Relaxed point defects in Zr2Ta2C3 (C2/m)

Each is one defect in a periodic cell, named by the atoms that it adds and removes. Nearby atoms may have rearranged, and its site needn't be the most stable one. Unless it was free, the lattice is the bulk crystal's, which may come from another functional.

One C vacancy (C26Ta18Zr18), relaxed in r2SCAN:
62
Lattice="0 -9.7697 0 -6.8665 4.8849 5.3597 -9.5921 0 -5.328" pbc="T T T"
C -7.241 -8.146 -3.976
C -7.225 -4.885 -3.965
C -7.241 -1.624 -3.976
Ta -8.557 -6.53 -3.451
Ta -8.557 -3.239 -3.451
Ta -8.552 0 -3.385
Ta -6.529 -8.136 -1.881
Ta -12.009 -6.508 -1.862
Ta -6.541 -4.885 -1.876
Ta -12.009 -3.262 -1.862
Ta -6.529 -1.633 -1.881
Ta -12.021 0 -1.861
C -7.873 0 -1.377
C -7.865 -6.511 -1.349
C -13.351 -4.885 -1.344
C -7.865 -3.259 -1.349
C -13.358 -1.637 -1.336
C -13.358 1.637 -1.336
Zr -3.974 -6.518 -0.763
Zr -3.974 -3.251 -0.763
Zr -14.933 -3.225 -0.774
Zr -3.961 0 -0.75
Zr -14.933 3.225 -0.774
Zr -9.471 -4.885 -0.73
Zr -9.478 -1.635 -0.735
Zr -14.961 0 -0.725
Zr -9.478 1.635 -0.735
C -5.479 -8.14 0.004
C 0 -6.524 0
C -5.482 -4.885 0.003
C -10.98 -3.255 0.027
C 0 -3.246 0
C -5.479 -1.63 0.004
C -10.977 0 0.029
C -10.98 3.255 0.027
Zr -1.526 -8.11 0.806
Zr -6.981 -6.52 0.767
Zr -12.498 -4.885 0.782
Zr -1.497 -4.885 0.757
Zr -6.981 -3.25 0.767
Zr -1.526 -1.66 0.806
Zr -12.485 -1.634 0.794
Zr -6.987 0 0.762
Zr -12.485 1.634 0.794
C -3.1 -6.522 1.368
C -8.586 -4.885 1.408
C -3.1 -3.248 1.368
C -8.593 -1.626 1.38
C -3.108 0 1.376
C -8.593 1.626 1.38
Ta -4.437 -4.885 1.892
Ta -9.93 -3.251 1.913
Ta -4.45 -1.623 1.894
Ta -9.917 0 1.908
Ta -4.45 1.623 1.894
Ta -9.93 3.251 1.913
Ta -7.907 -4.885 3.417
Ta -7.901 -1.645 3.482
Ta -7.901 1.645 3.482
C -9.218 -3.261 4.007
C -9.234 0 3.996
C -9.218 3.261 4.007
